Relaxed structures from a DFT study of Ta(NMe2)5 adsorbed on bare bixbyite In2O3(111)

They can include metastable forms and reference structures, such as a clean host or a free molecule. Learned potentials proposed many of the starting structures, and made any amorphous part.

A slab (C10H30In48N5O72Ta), relaxed in r2SCAN+rVV10 with the first 40 atoms held:
166
Lattice="14.3236 0 0 -7.1618 12.4046 0 0 0 32" pbc="T T F"
O -0.072 6.263 5
O 1.769 9.211 5
O -1.705 9.331 5
O 3.417 6.011 5.369
O -3.668 6.436 5.37
O 0.243 12.359 5.369
O 10.505 0.03 5.508
O 8.788 2.981 5.468
O 1.933 3.287 5.507
O 5.347 3.3 5.468
O 7.343 6.12 5.468
O 9.039 9.083 5.508
In -0.003 8.268 5.784
In 6.966 1.944 5.857
In 9.152 5.06 5.857
In 5.36 5.396 5.857
In -1.804 5.543 5.966
In 3.259 8.071 5.965
In -1.462 11.191 5.966
In 10.611 2.016 6.104
In 3.6 2.203 6.105
In 1.517 5.307 6.093
In 7.268 8.181 6.105
In -3.327 8.433 6.094
In 1.802 11.065 6.093
In 0.326 2.225 6.333
In -5.4 11.005 6.333
In 5.066 11.575 6.333
O 1.904 0.682 6.372
O 12.775 1.308 6.37
O 6.798 10.41 6.373
O 5.116 0.781 6.595
O 11.085 4.04 6.595
O 5.277 7.579 6.595
O -0.346 4.232 6.854
O 3.665 9.989 6.854
O -3.326 10.585 6.854
O 1.596 7.308 7.069
O -1.633 7.364 7.07
O 0.03 10.133 7.069
O 8.789 5.151 7.939
O 7.22 2.173 7.965
O 5.455 5.059 7.951
O 10.515 1.804 8.232
O 3.479 2.368 8.239
O 7.487 8.206 8.229
O 1.942 4.858 8.351
O -3.911 8.308 8.374
O 1.946 11.645 8.377
O 0.312 1.982 8.463
O -5.577 11.127 8.477
O 5.279 11.681 8.469
In 10.528 3.973 8.739
In 2.053 0.816 8.81
In 5.371 1.276 8.784
In 12.58 1.362 8.825
In 5.602 7.13 8.75
In 6.852 10.219 8.818
In 0.001 4.128 8.957
In 7.165 4.136 8.952
In -3.547 10.331 8.995
In 3.563 10.341 8.968
In 1.742 6.91 9.105
In -2.04 7.443 9.123
In 8.708 1.14 9.218
In 3.793 4.285 9.169
In 8.972 6.974 9.163
In 0.266 10.481 9.152
O -0.285 6.256 9.44
O 1.867 8.997 9.466
O -1.586 9.544 9.532
O -1.931 3.397 9.58
O 5.181 9.035 9.577
O -3.241 12.375 9.61
O 10.826 5.857 9.666
O 3.799 6.462 9.704
O 6.822 0.095 9.863
O 5.512 3.139 9.949
O 8.87 3.239 9.973
O 7.099 6.07 9.979
O 1.616 0.892 10.857
O 12.746 0.965 10.877
O 7.145 10.532 10.867
O 0.35 4.027 11.074
O 3.492 10.683 11.084
O -3.74 10.15 11.175
O 9.13 0.732 11.317
O 3.249 4.245 11.343
O 9.213 7.511 11.3
O -1.934 7.478 11.38
O 0.295 10.249 11.499
In -0.326 6.025 11.576
O 1.535 6.97 11.59
In 2.078 9.105 11.587
In 10.735 6.043 11.787
In 3.711 6.268 11.832
In -1.743 9.568 11.757
In 5.36 9.602 11.838
In -3.846 12.249 11.83
In 1.805 2.733 11.93
In -1.503 2.964 11.861
In 7.214 0.057 12.043
In 11.086 0.207 11.973
In 5.214 3.241 12.026
In 8.644 9.478 11.958
In 0.001 -0.001 12.136
In 9.003 2.896 12.066
In 7.369 6.342 12.068
O 7.018 2.213 12.43
O 3.807 8.249 12.439
O 3.676 1.843 12.471
O -1.917 4.973 12.458
O 8.994 4.996 12.476
O 5.541 5.313 12.479
O 10.938 2.278 12.608
O 6.934 8.325 12.589
O 0.103 2.003 12.95
O -5.468 11.339 12.939
O 5.402 11.457 12.941
O -1.912 11.832 12.928
H 2.46 10.933 13.42
H -3.497 7.98 13.457
H -1.373 7.198 13.899
N -1.869 9.267 13.949
H 1.156 9.789 13.854
H -3.955 9.633 13.982
H 0.013 8.28 14.12
C -3.252 8.812 14.143
C 1.626 10.738 14.119
N 0.652 11.824 14.135
H 9.511 0.71 14.249
H 4.69 2.077 14.198
C -1.04 8.134 14.373
H 3.139 0.945 14.627
C 8.538 0.547 14.743
H 7.961 1.465 14.664
H 6.134 2.933 14.827
Ta -1.645 11.562 14.914
C 5.3 2.262 15.079
H 2.11 10.607 15.093
H 1.768 0 15.161
H -3.408 8.418 15.151
C 2.791 0.286 15.42
H -1.113 7.975 15.455
N -3.539 11.495 15.549
N 5.793 1.012 15.629
H 8.765 0.357 15.8
H 4.671 2.779 15.818
H 0.649 9.388 15.9
H -5.137 10.153 15.858
H 2.782 0.848 16.366
C -4.25 10.54 16.376
N -0.917 10.641 16.557
H -3.616 9.706 16.664
H 7.15 2.155 16.756
C 0.219 9.778 16.812
C 6.448 1.324 16.893
H 7.004 0.476 17.279
H -4.601 11.03 17.295
H -0.075 8.925 17.438
H 1.005 10.32 17.359
H 5.713 1.643 17.644
C -1.561 10.9 17.847
H -2.357 11.635 17.764
H -1.973 9.975 18.268
H -0.823 11.279 18.566

A slab (C10H30In48N5O72Ta), relaxed in r2SCAN+rVV10 with the first 40 atoms held:
166
Lattice="14.3236 0 0 -7.1618 12.4046 0 0 0 32" pbc="T T F"
O -0.072 6.263 5
O 1.769 9.211 5
O -1.705 9.331 5
O 3.417 6.011 5.369
O -3.668 6.436 5.37
O 0.243 12.359 5.369
O 10.505 0.03 5.508
O 8.788 2.981 5.468
O 1.933 3.287 5.507
O 5.347 3.3 5.468
O 7.343 6.12 5.468
O 9.039 9.083 5.508
In -0.003 8.268 5.784
In 6.966 1.944 5.857
In 9.152 5.06 5.857
In 5.36 5.396 5.857
In -1.804 5.543 5.966
In 3.259 8.071 5.965
In -1.462 11.191 5.966
In 10.611 2.016 6.104
In 3.6 2.203 6.105
In 1.517 5.307 6.093
In 7.268 8.181 6.105
In -3.327 8.433 6.094
In 1.802 11.065 6.093
In 0.326 2.225 6.333
In -5.4 11.005 6.333
In 5.066 11.575 6.333
O 1.904 0.682 6.372
O 12.775 1.308 6.37
O 6.798 10.41 6.373
O 5.116 0.781 6.595
O 11.085 4.04 6.595
O 5.277 7.579 6.595
O -0.346 4.232 6.854
O 3.665 9.989 6.854
O -3.326 10.585 6.854
O 1.596 7.308 7.069
O -1.633 7.364 7.07
O 0.03 10.133 7.069
O 7.216 2.202 7.955
O 5.451 5.05 7.957
O 8.803 5.153 7.957
O 10.518 1.815 8.233
O 3.469 2.384 8.234
O 7.488 8.201 8.234
O 1.931 4.867 8.366
O -3.912 8.294 8.371
O 1.979 11.645 8.368
O 0.309 1.989 8.469
O -5.597 11.138 8.47
O 5.283 11.678 8.468
In 2.044 0.824 8.83
In 5.345 1.291 8.752
In 12.582 1.36 8.822
In 10.525 3.989 8.753
In 5.6 7.125 8.754
In 6.852 10.216 8.83
In -0.003 4.14 8.974
In 7.156 4.135 8.97
In -3.581 10.334 8.976
In 3.58 10.336 8.971
In 1.733 6.908 9.12
In -2.046 7.438 9.127
In 0.307 10.457 9.118
In 8.714 1.145 9.183
In 3.791 4.282 9.188
In 8.97 6.977 9.19
O -0.311 6.271 9.493
O 1.883 8.996 9.473
O -1.57 9.538 9.479
O -1.937 3.399 9.578
O 5.182 9.03 9.582
O -3.255 12.377 9.581
O 6.828 0.073 9.703
O 10.841 5.875 9.716
O 3.802 6.455 9.714
O 5.514 3.112 9.988
O 8.862 3.216 9.982
O 7.094 6.067 9.988
O 1.625 0.904 10.883
O 12.724 0.958 10.874
O 7.128 10.537 10.884
O 0.335 4.031 11.093
O -3.838 10.087 11.101
O 3.496 10.686 11.093
O 9.039 0.694 11.348
O 3.236 4.223 11.337
O 9.189 7.486 11.34
O -1.911 7.574 11.537
O 0.364 10.279 11.546
In -0.321 6.043 11.647
O 1.548 6.97 11.554
In 2.09 9.105 11.606
In -1.762 9.663 11.616
In 7.047 0.093 11.829
In -1.528 2.965 11.828
In 10.723 6.078 11.847
In 3.702 6.25 11.842
In 5.356 9.606 11.856
In -3.84 12.242 11.855
In 11.058 0.198 11.973
In 1.794 2.73 11.981
In 8.623 9.477 11.984
In 8.951 2.871 12.079
In 5.158 3.208 12.086
In 7.35 6.324 12.085
In 7.158 12.4 12.159
O 3.812 8.241 12.442
O -1.883 11.602 12.433
O 6.969 2.149 12.485
O -1.937 4.979 12.459
O 8.966 4.961 12.484
O 5.524 5.289 12.489
O 3.651 1.838 12.597
O 10.898 2.258 12.575
O 6.915 8.314 12.596
O 0.055 1.999 12.954
O -5.462 11.339 12.956
O 5.384 11.465 12.953
H 1.665 4.999 13.483
H 0.068 8.184 13.775
H -1.246 9.404 13.91
H 9.963 6.644 14.071
H -2.937 7.752 14.12
H 0.317 4.089 14.22
H 2.261 7.185 14.253
C 1.134 4.778 14.433
C -0.421 8.886 14.453
H 12.698 2.677 14.736
H 11.472 3.956 14.705
C -3.687 7.238 14.726
H 0.284 9.698 14.696
N 0.667 6.008 15.038
H 1.868 4.256 15.068
C 1.811 6.892 15.217
H -4.344 7.998 15.178
C 12.112 3.368 15.357
N -0.934 8.223 15.608
H 9.61 5.035 15.698
N -3.076 6.383 15.709
H 1.536 7.804 15.742
H 2.601 6.391 15.795
H -2.491 9.648 15.841
H 11.485 2.746 16.014
N -1.332 4.222 16.135
Ta -1.086 6.22 16.103
H 0.156 2.717 16.192
C 10.214 5.628 16.401
C -1.683 9.175 16.418
H -1.03 9.983 16.776
C -0.381 3.393 16.869
H 9.531 6.308 16.929
H 10.651 4.947 17.128
H -2.127 8.684 17.284
H 0.348 4.004 17.402
H -0.908 2.765 17.601
H 0.641 8.009 17.801
N -0.729 6.429 18.036
C 0.197 7.403 18.589
H -2.013 4.891 18.673
C -1.365 5.659 19.091
H 1.004 6.905 19.142
H -0.317 8.076 19.289
H -0.612 5.166 19.721
H -1.966 6.308 19.74
